Relaxed structures from a DFT study of the reaction O-H* + SnMe4 → O-SnMe3* + CH4 (first ligand exchange) on hydroxylated bixbyite In2O3(111), with 3.4 bridging OH per nm²

They can include metastable forms and reference structures, such as a clean host or a free molecule. Learned potentials proposed many of the starting structures, and made any amorphous part.

A slab (C4H24In48O78Sn), relaxed in r2SCAN+rVV10 with the first 49 atoms held:
155
Lattice="14.3236 0 0 -7.1618 12.4046 0 0 0 27.5" pbc="T T F"
H 4.276 0.312 6.001
H 11.913 3.546 6
H 5.291 8.563 6
H 0.086 6.326 6.257
H -1.729 9.163 6.256
H 1.632 9.319 6.257
O 4.125 0.157 6.938
O 12.12 3.493 6.937
O 5.232 8.755 6.94
O -0.043 6.332 7.211
O 1.694 9.202 7.21
O -1.659 9.272 7.21
O 3.449 5.996 7.621
O -3.697 6.417 7.621
O 0.241 12.394 7.621
O 8.838 3.029 7.812
O 5.363 3.233 7.812
O 7.277 6.14 7.812
O 10.528 0.131 7.859
O 2.008 3.218 7.858
O 8.942 9.053 7.859
In -1.904 5.331 8.169
In 3.492 8.091 8.17
In -1.595 11.385 8.169
In 3.666 1.933 8.328
In 7.031 1.986 8.265
In 10.812 2.209 8.328
In 9.084 5.096 8.264
In 5.364 5.319 8.264
In 7 8.26 8.328
In -0.003 8.269 8.389
In 1.7 5.216 8.525
In -3.497 8.32 8.525
In 1.79 11.269 8.525
In 0.347 2.245 8.673
In -5.394 10.978 8.673
In 5.04 11.583 8.672
O 1.87 0.644 8.817
O 12.826 1.298 8.816
O 6.782 10.46 8.818
O -0.257 4.351 9.133
O 3.517 10.007 9.134
O -3.268 10.448 9.133
O 5.279 0.783 9.196
O 11.002 4.181 9.196
O 5.197 7.437 9.195
O -1.653 7.294 9.305
O 1.667 7.327 9.305
O -0.021 10.185 9.306
O 7.311 2.25 10.327
O 5.445 4.945 10.329
O 8.718 5.212 10.328
O 10.551 1.844 10.524
O 3.479 2.342 10.527
O 7.448 8.216 10.524
O 1.94 4.881 10.691
O -3.907 8.28 10.69
O 1.959 11.646 10.689
O 0.29 2.021 10.848
O -5.557 11.138 10.849
O 5.262 11.647 10.847
In 2.055 0.872 11.169
In 5.412 1.285 11.205
In 12.535 1.346 11.168
In 10.501 4.051 11.206
In 5.56 7.069 11.206
In 6.886 10.183 11.166
In -0.001 4.139 11.315
In -3.578 10.331 11.315
In 3.574 10.335 11.311
In 7.158 4.136 11.366
In 8.758 1.202 11.456
In 3.816 4.216 11.466
In 1.785 6.924 11.455
In 8.902 6.988 11.462
In -2.059 7.392 11.457
In 0.269 10.487 11.452
O -0.294 6.251 11.778
O 1.897 9.021 11.769
O -1.604 9.53 11.775
O -1.936 3.386 11.948
O 5.19 9.035 11.945
O -3.264 12.382 11.952
O 6.873 0.053 12.125
O 10.839 5.932 12.133
O 3.762 6.418 12.135
O 5.599 3.041 12.379
O 8.885 3.333 12.376
O 6.993 6.034 12.375
O 12.643 0.943 13.311
O 1.649 0.982 13.31
O 7.177 10.482 13.305
O 9.133 0.854 13.458
O 0.264 3.947 13.493
O 3.325 4.063 13.469
O 9.022 7.489 13.463
O -3.867 10.193 13.5
O 3.607 10.662 13.486
O 1.488 6.981 13.806
O -1.869 7.623 13.807
O 0.377 10.218 13.769
In -0.349 6.034 13.96
In 2.11 9.087 13.95
In -1.752 9.687 13.958
In -1.697 3.055 14.111
In 5.359 9.412 14.107
In -3.677 12.334 14.111
In 14.316 -0.001 14.207
In 7.333 0.009 14.306
In 3.496 6.05 14.33
In 10.65 6.35 14.326
In 8.963 2.957 14.449
In 7.278 6.286 14.448
In 10.832 0.173 14.461
In 1.89 2.925 14.467
In 5.23 3.162 14.451
In 8.748 9.299 14.461
O -2.01 5.056 14.777
O 3.783 8.14 14.774
O -1.774 11.613 14.795
O 7.052 2.117 14.898
O 8.956 5.052 14.895
O 5.466 5.232 14.893
O 10.888 2.265 15.043
O 6.909 8.298 15.04
O 3.677 1.825 15.052
O 0.027 1.941 15.403
O -5.527 11.404 15.377
O 5.457 11.459 15.398
O 2.177 4.777 15.7
O -4.119 8.125 15.723
O 1.925 11.873 15.683
H 0.093 9.79 16.176
H -5.373 11.507 16.325
H -0.104 1.941 16.357
H 5.527 11.337 16.351
H 2.353 4.749 16.644
H -4.354 7.912 16.632
H -1.316 8.749 16.582
H 1.841 12.115 16.61
C -0.495 9.354 16.984
H -3.703 10.455 17.069
H 6.879 0.853 17.16
H -3.454 12.225 17.198
H 0.147 8.7 17.577
C -3.386 11.269 17.722
C 6.919 0.385 18.145
Sn -1.317 10.925 18.22
H 7.959 0.251 18.451
H -4.005 11.288 18.621
H 6.454 1.067 18.859
C -1.228 10.219 20.259
H -1.767 9.276 20.358
H -0.193 10.057 20.561
H -1.676 10.947 20.935

A slab (C4H24In48O78Sn), relaxed in r2SCAN+rVV10 with the first 49 atoms held:
155
Lattice="14.3236 0 0 -7.1618 12.4046 0 0 0 27.5" pbc="T T F"
H 4.276 0.312 6.001
H 11.913 3.546 6
H 5.291 8.563 6
H 0.086 6.326 6.257
H -1.729 9.163 6.256
H 1.632 9.319 6.257
O 4.125 0.157 6.938
O 12.12 3.493 6.937
O 5.232 8.755 6.94
O -0.043 6.332 7.211
O 1.694 9.202 7.21
O -1.659 9.272 7.21
O 3.449 5.996 7.621
O -3.697 6.417 7.621
O 0.241 12.394 7.621
O 8.838 3.029 7.812
O 5.363 3.233 7.812
O 7.277 6.14 7.812
O 10.528 0.131 7.859
O 2.008 3.218 7.858
O 8.942 9.053 7.859
In -1.904 5.331 8.169
In 3.492 8.091 8.17
In -1.595 11.385 8.169
In 3.666 1.933 8.328
In 7.031 1.986 8.265
In 10.812 2.209 8.328
In 9.084 5.096 8.264
In 5.364 5.319 8.264
In 7 8.26 8.328
In -0.003 8.269 8.389
In 1.7 5.216 8.525
In -3.497 8.32 8.525
In 1.79 11.269 8.525
In 0.347 2.245 8.673
In -5.394 10.978 8.673
In 5.04 11.583 8.672
O 1.87 0.644 8.817
O 12.826 1.298 8.816
O 6.782 10.46 8.818
O -0.257 4.351 9.133
O 3.517 10.007 9.134
O -3.268 10.448 9.133
O 5.279 0.783 9.196
O 11.002 4.181 9.196
O 5.197 7.437 9.195
O -1.653 7.294 9.305
O 1.667 7.327 9.305
O -0.021 10.185 9.306
O 7.314 2.244 10.328
O 5.448 4.946 10.327
O 8.719 5.212 10.328
O 10.551 1.842 10.525
O 3.48 2.343 10.523
O 7.447 8.216 10.526
O 1.94 4.882 10.69
O -3.907 8.278 10.689
O 1.958 11.645 10.691
O 0.291 2.02 10.848
O -5.56 11.14 10.848
O 5.261 11.647 10.848
In 2.057 0.873 11.165
In 5.417 1.28 11.204
In 12.535 1.346 11.17
In 10.503 4.05 11.206
In 5.561 7.071 11.206
In 6.885 10.184 11.169
In -0.001 4.138 11.313
In -3.583 10.33 11.312
In 3.573 10.337 11.314
In 7.162 4.135 11.363
In 8.76 1.198 11.464
In 3.817 4.217 11.459
In 1.784 6.926 11.456
In 8.901 6.988 11.464
In -2.059 7.391 11.455
In 0.266 10.488 11.456
O -0.294 6.25 11.774
O 1.89 9.026 11.776
O -1.605 9.529 11.773
O -1.934 3.386 11.949
O 5.19 9.037 11.947
O -3.264 12.382 11.943
O 6.876 0.048 12.136
O 10.84 5.931 12.132
O 3.762 6.421 12.133
O 5.6 3.04 12.369
O 8.888 3.329 12.374
O 6.992 6.032 12.376
O 12.65 0.942 13.314
O 1.658 0.983 13.31
O 7.18 10.484 13.31
O 9.133 0.846 13.466
O 0.266 3.946 13.49
O 3.331 4.065 13.462
O 9.021 7.487 13.466
O -3.883 10.197 13.487
O 3.607 10.665 13.494
O 1.488 6.978 13.806
O -1.865 7.621 13.804
O 0.366 10.203 13.81
In -0.35 6.03 13.955
In 2.107 9.088 13.956
In -1.77 9.684 13.951
In -1.691 3.052 14.115
In 5.36 9.413 14.111
In -3.678 12.34 14.101
In 0.001 0 14.208
In 7.331 0.004 14.332
In 3.494 6.05 14.328
In 10.651 6.346 14.327
In 8.968 2.954 14.447
In 5.238 3.166 14.436
In 7.281 6.288 14.449
In 10.835 0.176 14.47
In 1.893 2.933 14.465
In 8.749 9.298 14.468
O -2.008 5.054 14.775
O 3.783 8.139 14.772
O -1.79 11.611 14.768
O 7.055 2.127 14.888
O 8.957 5.049 14.892
O 5.467 5.233 14.892
O 10.892 2.267 15.043
O 6.909 8.299 15.041
O 3.689 1.834 15.053
O 0.038 1.939 15.398
O -5.5 11.405 15.396
O 5.464 11.464 15.403
O 2.174 4.777 15.7
O -4.11 8.128 15.698
O 1.919 11.909 15.703
H -5.441 11.561 16.346
H -0.044 1.917 16.358
H 5.533 11.346 16.357
H 2.429 4.709 16.626
H -4.232 7.987 16.641
H 1.837 12.082 16.645
H 2.336 1.144 16.977
H -1.651 12.395 17.042
H 4.623 4.172 17.169
H 6.596 1.367 17.251
C 5.913 0.694 17.772
C 2.373 1.113 18.066
C 4.482 3.95 18.228
H 2.228 0.092 18.428
H 1.586 1.744 18.485
H 6.449 0.153 18.554
H 3.589 4.467 18.587
Sn 4.325 1.842 18.656
H 5.339 4.357 18.766
C 4.429 1.649 20.805
H 4.274 0.612 21.103
H 5.408 1.969 21.164
H 3.667 2.265 21.283

A slab (C4H24In48O78Sn), relaxed in r2SCAN+rVV10 with the first 49 atoms held:
155
Lattice="14.3236 0 0 -7.1618 12.4046 0 0 0 27.5" pbc="T T F"
H 4.276 0.312 6.001
H 11.913 3.546 6
H 5.291 8.563 6
H 0.086 6.326 6.257
H -1.729 9.163 6.256
H 1.632 9.319 6.257
O 4.125 0.157 6.938
O 12.12 3.493 6.937
O 5.232 8.755 6.94
O -0.043 6.332 7.211
O 1.694 9.202 7.21
O -1.659 9.272 7.21
O 3.449 5.996 7.621
O -3.697 6.417 7.621
O 0.241 12.394 7.621
O 8.838 3.029 7.812
O 5.363 3.233 7.812
O 7.277 6.14 7.812
O 10.528 0.131 7.859
O 2.008 3.218 7.858
O 8.942 9.053 7.859
In -1.904 5.331 8.169
In 3.492 8.091 8.17
In -1.595 11.385 8.169
In 3.666 1.933 8.328
In 7.031 1.986 8.265
In 10.812 2.209 8.328
In 9.084 5.096 8.264
In 5.364 5.319 8.264
In 7 8.26 8.328
In -0.003 8.269 8.389
In 1.7 5.216 8.525
In -3.497 8.32 8.525
In 1.79 11.269 8.525
In 0.347 2.245 8.673
In -5.394 10.978 8.673
In 5.04 11.583 8.672
O 1.87 0.644 8.817
O 12.826 1.298 8.816
O 6.782 10.46 8.818
O -0.257 4.351 9.133
O 3.517 10.007 9.134
O -3.268 10.448 9.133
O 5.279 0.783 9.196
O 11.002 4.181 9.196
O 5.197 7.437 9.195
O -1.653 7.294 9.305
O 1.667 7.327 9.305
O -0.021 10.185 9.306
O 7.314 2.242 10.328
O 5.455 4.942 10.324
O 8.717 5.21 10.327
O 10.553 1.843 10.525
O 3.48 2.34 10.523
O 7.448 8.218 10.528
O 1.94 4.878 10.688
O -3.908 8.28 10.691
O 1.959 11.645 10.69
O -5.561 11.14 10.849
O 5.261 11.647 10.85
O 0.29 2.023 10.85
In 2.056 0.874 11.17
In 5.416 1.28 11.206
In 12.537 1.346 11.171
In 10.502 4.048 11.205
In 5.567 7.072 11.204
In 6.886 10.186 11.171
In -0.002 4.142 11.319
In -3.582 10.334 11.312
In 3.573 10.337 11.315
In 7.162 4.132 11.365
In 8.761 1.198 11.46
In 3.821 4.215 11.452
In 1.784 6.919 11.453
In 8.902 6.986 11.464
In -2.061 7.391 11.456
In 0.266 10.487 11.455
O -0.301 6.247 11.777
O 1.89 9.026 11.769
O -1.606 9.537 11.774
O -1.934 3.385 11.952
O 5.191 9.04 11.951
O -3.266 12.385 11.95
O 6.874 0.043 12.136
O 10.832 5.928 12.13
O 3.773 6.416 12.118
O 5.602 3.038 12.373
O 8.887 3.328 12.375
O 6.995 6.031 12.376
O 12.646 0.94 13.317
O 1.649 0.98 13.315
O 7.18 10.484 13.317
O 9.134 0.844 13.459
O 0.265 3.954 13.503
O 3.329 4.061 13.453
O 9.02 7.487 13.468
O -3.885 10.203 13.49
O 3.599 10.659 13.502
O 1.509 6.955 13.759
O -1.878 7.623 13.779
O 0.37 10.193 13.822
In 2.11 9.069 13.942
In -0.349 6.048 13.97
In -1.777 9.687 13.951
In -1.694 3.059 14.114
In 5.359 9.412 14.115
In -3.675 12.343 14.112
In 14.319 0 14.215
In 7.329 0.004 14.324
In 3.509 6.041 14.306
In 10.65 6.345 14.323
In 8.962 2.952 14.447
In 5.236 3.159 14.444
In 7.282 6.286 14.449
In 10.833 0.179 14.464
In 1.894 2.933 14.461
In 8.75 9.297 14.466
O -2.01 5.06 14.778
O 3.786 8.125 14.765
O -1.785 11.608 14.782
O 7.053 2.118 14.891
O 8.957 5.048 14.892
O 5.471 5.228 14.891
O 3.677 1.836 15.045
O 10.89 2.269 15.043
O 6.91 8.299 15.045
O 0.03 1.939 15.407
O -5.502 11.407 15.406
O 5.454 11.457 15.407
O 2.204 4.778 15.718
O -4.095 8.137 15.697
H 0.001 8.247 15.743
O 1.905 11.942 15.713
H -0.108 1.948 16.36
H 5.499 11.316 16.359
H -5.43 11.523 16.359
H 0.829 6.853 16.494
H 2.514 4.67 16.623
H -4.223 7.995 16.64
H 1.82 12.188 16.639
C 0.149 7.689 16.672
H 3.092 10.196 16.9
H -0.821 7.318 17.008
H -0.625 11.041 17.186
H 3.6 8.606 17.499
C 3.039 9.508 17.745
Sn 0.975 9.038 18.154
C -0.26 10.804 18.187
H 3.473 9.981 18.628
H 0.291 11.663 18.576
H -1.119 10.633 18.836
H 1.47 7.127 20.041
C 0.872 8.038 20.061
H -0.159 7.772 20.295
H 1.252 8.685 20.852

A slab (C4H24In48O78Sn), relaxed in r2SCAN+rVV10 with the first 49 atoms held:
155
Lattice="14.3236 0 0 -7.1618 12.4046 0 0 0 27.5" pbc="T T F"
H 4.276 0.312 6.001
H 11.913 3.546 6
H 5.291 8.563 6
H 0.086 6.326 6.257
H -1.729 9.163 6.256
H 1.632 9.319 6.257
O 4.125 0.157 6.938
O 12.12 3.493 6.937
O 5.232 8.755 6.94
O -0.043 6.332 7.211
O 1.694 9.202 7.21
O -1.659 9.272 7.21
O 3.449 5.996 7.622
O -3.696 6.416 7.621
O 0.241 12.394 7.621
O 8.838 3.029 7.812
O 5.363 3.233 7.812
O 7.277 6.14 7.812
O 10.528 0.13 7.859
O 2.008 3.218 7.858
O 8.942 9.052 7.859
In -1.904 5.331 8.169
In 3.492 8.091 8.17
In -1.595 11.385 8.169
In 3.666 1.933 8.328
In 7.031 1.986 8.265
In 10.812 2.209 8.328
In 9.084 5.096 8.264
In 5.364 5.319 8.264
In 7 8.26 8.328
In -0.003 8.269 8.389
In 1.7 5.216 8.525
In -3.497 8.32 8.525
In 1.79 11.269 8.525
In 0.347 2.245 8.673
In -5.394 10.978 8.673
In 5.04 11.583 8.672
O 1.87 0.644 8.817
O 12.826 1.298 8.816
O 6.782 10.46 8.818
O -0.257 4.351 9.133
O 3.517 10.007 9.134
O -3.268 10.448 9.133
O 5.279 0.783 9.196
O 11.002 4.181 9.196
O 5.198 7.437 9.195
O -1.653 7.294 9.305
O 1.667 7.327 9.305
O -0.021 10.185 9.306
O 7.314 2.246 10.328
O 5.452 4.944 10.327
O 8.718 5.213 10.328
O 10.55 1.843 10.524
O 3.481 2.342 10.524
O 7.447 8.217 10.527
O 1.941 4.881 10.689
O -3.908 8.28 10.691
O 1.959 11.644 10.69
O 0.291 2.021 10.847
O -5.559 11.139 10.848
O 5.259 11.645 10.849
In 2.057 0.872 11.168
In 5.416 1.282 11.206
In 12.535 1.346 11.166
In 10.502 4.051 11.206
In 5.566 7.072 11.204
In 6.886 10.185 11.169
In -0.001 4.138 11.311
In -3.58 10.333 11.316
In 3.571 10.334 11.315
In 7.162 4.134 11.366
In 8.759 1.198 11.462
In 3.821 4.215 11.455
In 1.783 6.925 11.452
In 8.902 6.988 11.465
In -2.061 7.394 11.455
In 0.267 10.488 11.457
O -0.301 6.248 11.769
O 1.89 9.025 11.775
O -1.604 9.53 11.779
O -1.935 3.388 11.945
O -3.264 12.384 11.949
O 5.191 9.037 11.952
O 6.876 0.049 12.132
O 10.837 5.934 12.135
O 3.768 6.423 12.125
O 5.603 3.04 12.376
O 8.888 3.329 12.376
O 6.992 6.032 12.379
O 12.647 0.944 13.305
O 1.653 0.981 13.311
O 7.185 10.482 13.31
O 9.134 0.844 13.463
O 0.266 3.947 13.486
O 3.332 4.064 13.457
O 9.016 7.489 13.468
O -3.878 10.198 13.494
O 3.596 10.654 13.499
O 1.495 6.965 13.771
O -1.864 7.622 13.808
O 0.372 10.21 13.805
In -0.351 6.031 13.95
In 2.1 9.076 13.959
In -1.763 9.687 13.962
In -1.694 3.053 14.108
In 5.355 9.417 14.11
In -3.672 12.342 14.113
In 0 0.003 14.206
In 7.333 0.004 14.326
In 3.499 6.046 14.306
In 10.65 6.348 14.329
In 8.964 2.955 14.448
In 5.238 3.161 14.449
In 10.838 0.176 14.461
In 1.893 2.934 14.46
In 7.281 6.29 14.451
In 8.748 9.301 14.466
O -2.008 5.054 14.773
O 3.78 8.131 14.792
O -1.781 11.614 14.777
O 7.056 2.119 14.895
O 8.956 5.051 14.894
O 5.466 5.235 14.9
O 3.676 1.84 15.043
O 10.89 2.268 15.04
O 6.901 8.303 15.051
O 0.03 1.946 15.397
O -5.497 11.408 15.402
O 5.475 11.482 15.377
O 2.157 4.797 15.685
O -4.118 8.127 15.701
O 1.935 11.905 15.724
H 1.279 7.482 16.175
H 5.492 11.298 16.325
H -0.111 1.949 16.35
H -5.432 11.522 16.357
H 2.424 4.74 16.607
H -4.239 7.983 16.644
H 1.123 9.231 16.569
H 1.868 12.215 16.632
C 1.197 8.217 16.977
H 3.786 10.397 17.127
H 4.401 6.008 17.208
H 5.155 9.242 17.192
H 0.289 8.016 17.549
C 4.325 9.681 17.75
C 3.962 6.209 18.187
Sn 2.941 8.103 18.248
H 3.291 5.395 18.468
H 4.697 10.174 18.649
H 4.772 6.235 18.918
C 2.263 8.419 20.274
H 1.768 9.387 20.36
H 1.556 7.642 20.567
H 3.107 8.398 20.964

A slab (C3H20In48O78Sn), relaxed in r2SCAN+rVV10 with the first 49 atoms held:
150
Lattice="14.3236 0 0 -7.1618 12.4046 0 0 0 27.5" pbc="T T F"
H 4.276 0.312 6.001
H 11.913 3.546 6
H 5.291 8.563 6
H 0.086 6.326 6.257
H -1.729 9.163 6.256
H 1.632 9.319 6.257
O 4.125 0.157 6.938
O 12.12 3.493 6.937
O 5.232 8.755 6.94
O -0.043 6.332 7.211
O 1.694 9.202 7.21
O -1.659 9.272 7.21
O 3.449 5.996 7.621
O -3.697 6.417 7.621
O 0.241 12.394 7.621
O 8.838 3.029 7.812
O 5.363 3.233 7.812
O 7.277 6.14 7.812
O 10.528 0.131 7.859
O 2.008 3.218 7.858
O 8.942 9.053 7.859
In -1.904 5.331 8.169
In 3.492 8.091 8.17
In -1.595 11.385 8.169
In 3.666 1.933 8.328
In 7.031 1.986 8.265
In 10.812 2.209 8.328
In 9.084 5.096 8.264
In 5.364 5.319 8.264
In 7 8.26 8.328
In -0.003 8.269 8.389
In 1.7 5.216 8.525
In -3.497 8.32 8.525
In 1.79 11.269 8.525
In 0.347 2.245 8.673
In -5.394 10.978 8.673
In 5.04 11.583 8.672
O 1.87 0.644 8.817
O 12.826 1.298 8.816
O 6.782 10.46 8.818
O -0.257 4.351 9.133
O 3.517 10.007 9.134
O -3.268 10.448 9.133
O 5.279 0.783 9.196
O 11.002 4.181 9.196
O 5.197 7.437 9.195
O -1.653 7.294 9.305
O 1.667 7.327 9.305
O -0.021 10.185 9.306
O 7.315 2.245 10.329
O 5.449 4.945 10.328
O 8.718 5.21 10.329
O 10.55 1.844 10.525
O 3.481 2.341 10.522
O 7.446 8.219 10.527
O 1.94 4.882 10.688
O -3.909 8.281 10.689
O 1.959 11.643 10.692
O 0.292 2.023 10.848
O -5.559 11.139 10.847
O 5.261 11.645 10.845
In 2.058 0.871 11.163
In 5.418 1.279 11.206
In 12.536 1.344 11.164
In 10.505 4.049 11.208
In 5.561 7.072 11.207
In 6.887 10.188 11.177
In -0.001 4.142 11.31
In -3.582 10.333 11.313
In 3.574 10.333 11.313
In 7.161 4.133 11.368
In 8.761 1.198 11.463
In 3.818 4.214 11.458
In 1.785 6.924 11.454
In 8.899 6.988 11.461
In -2.063 7.396 11.451
In 0.268 10.486 11.457
O -0.295 6.26 11.77
O 1.889 9.02 11.777
O -1.605 9.531 11.776
O -3.261 12.382 11.947
O -1.93 3.385 11.95
O 5.195 9.038 11.951
O 6.878 0.046 12.135
O 10.841 5.933 12.13
O 3.76 6.421 12.133
O 5.601 3.037 12.375
O 8.89 3.33 12.379
O 6.99 6.031 12.377
O 12.634 0.932 13.301
O 1.658 0.975 13.302
O 7.181 10.501 13.322
O 9.133 0.85 13.466
O 0.272 3.974 13.485
O 3.321 4.057 13.456
O 9.016 7.489 13.461
O -3.883 10.199 13.492
O 3.599 10.658 13.487
O 1.486 6.967 13.826
O -1.874 7.625 13.809
O 0.368 10.201 13.81
In -0.366 6.04 13.946
In 2.108 9.08 13.957
In -1.769 9.69 13.955
In -1.671 3.036 14.112
In 5.36 9.417 14.114
In -3.676 12.34 14.11
In -0.004 0.029 14.228
In 7.331 0.004 14.329
In 3.494 6.041 14.326
In 10.642 6.347 14.323
In 1.875 2.917 14.446
In 5.23 3.157 14.446
In 7.277 6.285 14.45
In 10.837 0.17 14.455
In 8.968 2.949 14.452
In 8.744 9.303 14.462
O -2.019 5.048 14.768
O 3.786 8.133 14.77
O -1.784 11.614 14.776
O 7.053 2.119 14.892
O 8.954 5.048 14.896
O 5.464 5.227 14.896
O 6.909 8.299 15.04
O 3.67 1.833 15.054
O 10.9 2.263 15.06
O 0.001 1.958 15.404
O -5.495 11.422 15.408
O 5.454 11.45 15.39
O 2.232 4.74 15.746
O -4.121 8.129 15.701
O 1.931 11.901 15.7
H 5.492 11.363 16.348
H -5.405 11.555 16.358
H 2.644 4.592 16.604
H -4.271 7.974 16.638
H 1.871 12.074 16.643
H -1.421 4.55 17.103
H 11.705 1.094 17.309
H 2.477 1.53 17.285
Sn -0.161 2.195 17.414
H 0.311 4.852 17.352
C -0.547 4.276 17.697
C 12.493 1.005 18.059
C 1.746 1.469 18.096
H 5.602 12.367 18.224
H 1.66 0.434 18.431
H -0.736 4.478 18.752
H 2.105 2.065 18.936
H 12.118 1.411 19

A slab (C3H20In48O78Sn), relaxed in r2SCAN+rVV10 with the first 49 atoms held:
150
Lattice="14.3236 0 0 -7.1618 12.4046 0 0 0 27.5" pbc="T T F"
H 4.276 0.312 6.001
H 11.913 3.546 6
H 5.291 8.563 6
H 0.086 6.326 6.257
H -1.729 9.163 6.256
H 1.632 9.319 6.257
O 4.125 0.157 6.938
O 12.12 3.493 6.937
O 5.232 8.755 6.94
O -0.043 6.332 7.211
O 1.694 9.202 7.21
O -1.659 9.272 7.21
O 3.449 5.996 7.621
O -3.697 6.417 7.621
O 0.241 12.394 7.621
O 8.838 3.029 7.812
O 5.363 3.233 7.812
O 7.277 6.14 7.812
O 10.528 0.131 7.859
O 2.008 3.218 7.858
O 8.942 9.053 7.859
In -1.904 5.331 8.169
In 3.492 8.091 8.17
In -1.595 11.385 8.169
In 3.666 1.933 8.328
In 7.031 1.986 8.265
In 10.812 2.209 8.328
In 9.084 5.096 8.264
In 5.364 5.319 8.264
In 7 8.26 8.328
In -0.003 8.269 8.389
In 1.7 5.216 8.525
In -3.497 8.32 8.525
In 1.79 11.269 8.525
In 0.347 2.245 8.673
In -5.394 10.978 8.673
In 5.04 11.583 8.672
O 1.87 0.644 8.817
O 12.826 1.298 8.816
O 6.782 10.46 8.818
O -0.257 4.351 9.133
O 3.517 10.007 9.134
O -3.268 10.448 9.133
O 5.279 0.783 9.196
O 11.002 4.181 9.196
O 5.197 7.437 9.195
O -1.653 7.294 9.305
O 1.667 7.327 9.305
O -0.021 10.185 9.306
O 7.315 2.245 10.329
O 5.448 4.945 10.328
O 8.718 5.21 10.329
O 10.551 1.843 10.525
O 3.481 2.341 10.522
O 7.446 8.219 10.527
O 1.94 4.882 10.688
O -3.909 8.281 10.689
O 1.959 11.643 10.691
O 0.292 2.023 10.848
O -5.559 11.138 10.847
O 5.261 11.645 10.846
In 2.059 0.871 11.163
In 5.418 1.28 11.206
In 12.537 1.344 11.165
In 10.505 4.049 11.208
In 5.56 7.072 11.207
In 6.888 10.188 11.177
In -0.002 4.142 11.31
In -3.581 10.332 11.313
In 3.574 10.333 11.314
In 7.161 4.133 11.367
In 8.761 1.198 11.462
In 3.818 4.214 11.459
In 1.785 6.924 11.454
In 8.899 6.988 11.461
In -2.063 7.396 11.451
In 0.267 10.486 11.457
O -0.295 6.26 11.769
O 1.888 9.02 11.777
O -1.605 9.531 11.776
O -3.261 12.381 11.945
O -1.93 3.385 11.95
O 5.194 9.038 11.952
O 6.878 0.046 12.135
O 10.84 5.933 12.13
O 3.76 6.421 12.134
O 5.601 3.037 12.375
O 8.89 3.33 12.378
O 6.99 6.031 12.377
O 12.637 0.934 13.303
O 1.659 0.973 13.301
O 7.181 10.501 13.323
O 9.133 0.85 13.466
O 0.271 3.974 13.484
O 3.322 4.057 13.457
O 9.016 7.489 13.462
O -3.883 10.199 13.493
O 3.598 10.658 13.487
O 1.485 6.968 13.825
O -1.874 7.625 13.808
O 0.369 10.201 13.811
In -0.366 6.04 13.945
In 2.108 9.08 13.957
In -1.769 9.69 13.955
In -1.671 3.037 14.112
In 5.36 9.417 14.114
In -3.674 12.34 14.108
In -0.003 0.028 14.23
In 7.331 0.004 14.329
In 3.493 6.04 14.326
In 10.641 6.346 14.323
In 1.876 2.916 14.444
In 5.231 3.157 14.446
In 7.276 6.286 14.45
In 10.837 0.171 14.455
In 8.968 2.95 14.451
In 8.744 9.303 14.463
O -2.02 5.048 14.767
O 3.785 8.133 14.771
O -1.784 11.614 14.777
O 7.054 2.119 14.893
O 8.953 5.048 14.895
O 5.463 5.227 14.897
O 6.909 8.298 15.041
O 3.672 1.832 15.053
O 10.9 2.263 15.058
O 0.012 1.959 15.408
O -5.496 11.421 15.412
O 5.453 11.451 15.389
O 2.224 4.741 15.745
O -4.122 8.123 15.702
O 1.932 11.906 15.704
H 5.488 11.373 16.348
H -5.408 11.549 16.363
H 2.636 4.597 16.603
H -4.262 7.968 16.64
H 1.869 12.089 16.645
H -1.462 4.518 17.081
H 2.533 1.594 17.254
H 11.807 0.974 17.362
Sn -0.121 2.207 17.419
H 0.253 4.874 17.371
C -0.594 4.27 17.695
C 12.616 0.923 18.092
C 1.824 1.578 18.088
H 5.794 12.3 18.231
H 1.774 0.57 18.504
H -0.814 4.465 18.746
H 2.189 2.247 18.868
H 12.238 1.288 19.047
